Computed properties of Cs2Zn2STe2 (C2/m)

The starting structure is a guess, made by putting other elements into a known structure and scaling its cell.

HSE06: hybrid DFT (our DFT code), gave the structure
r2SCAN: meta-GGA DFT (our DFT code), relaxed for itself
r2SCAN+rVV10+SOC: meta-GGA DFT (our DFT code), at the HSE06 geometry
PET-OMat-S: machine-learned potential, relaxed for itself

Computing times, on virtual CPUs of a shared AMD EPYC server
Method | k-points | One run
HSE06 (our DFT code) | 6×6×6 | 44 s on 6 CPUs
HSE06 (VASP) | 4×4×4 | not given
r2SCAN (our DFT code) | 6×6×6 | 74 s on 1 CPU
r2SCAN+rVV10+SOC (our DFT code) | 6×6×6 | 2.1 min on 6 CPUs
MS0 (VASP) | 6×6×6 | not given
HISS+SOC (our DFT code) | 4×4×4 | 2.1 min on 8 CPUs
PET-OMat-S | n/a | under 1 s on 1 CPU
One run is the wall time to compute the 7-atom cell from scratch, at fixed geometry with those k-points, plus any analysis of its bands, orbitals and charges, which differs between methods. Semilocal runs correct the energies, forces and stresses of HSE06 (VASP) for a coarse k-mesh, and a single run's time leaves them out.

The formation energy's elemental references include the S8 molecule.

Property | Method and value
Band gap (eV) | HSE06 gives 2.34, r2SCAN gives 1.83, r2SCAN+rVV10+SOC gives 1.69
Formation energy (eV/atom) | HSE06 gives −0.971, r2SCAN gives −1.014, PET-OMat-S gives −0.845
Volume per atom (Å³) | HSE06 gives 34.72, r2SCAN gives 34.26, PET-OMat-S gives 35.47
Bulk modulus (GPa) | PET-OMat-S gives 17
Harmonic-mean electron mass (m_e) | r2SCAN gives 0.358
Harmonic-mean hole mass (m_e) | r2SCAN gives 0.59
Shear modulus (GPa) | PET-OMat-S gives 10

In HSE06 the gap is indirect; the valence edge is mainly Te p.

At 0 K, PBEsol in our DFT code finds no imaginary vibration at the zone centre.

data_Cs2Zn2STe2
_symmetry_space_group_name_H-M 'C2/m'
_symmetry_Int_Tables_number 12
_cell_length_a 14.124
_cell_length_b 4.47
_cell_length_c 9.009
_cell_angle_alpha 90
_cell_angle_beta 121.27
_cell_angle_gamma 90
loop_
_atom_site_label
_atom_site_fract_x
_atom_site_fract_y
_atom_site_fract_z
S1 0 0 0
Zn1 0.1798 0 0.0607
Te1 0.201 0 0.7718
Cs1 0.558 0 0.3204

Zn has 1 S at 2.30 and 3 Te at 2.73 to 2.77 Å.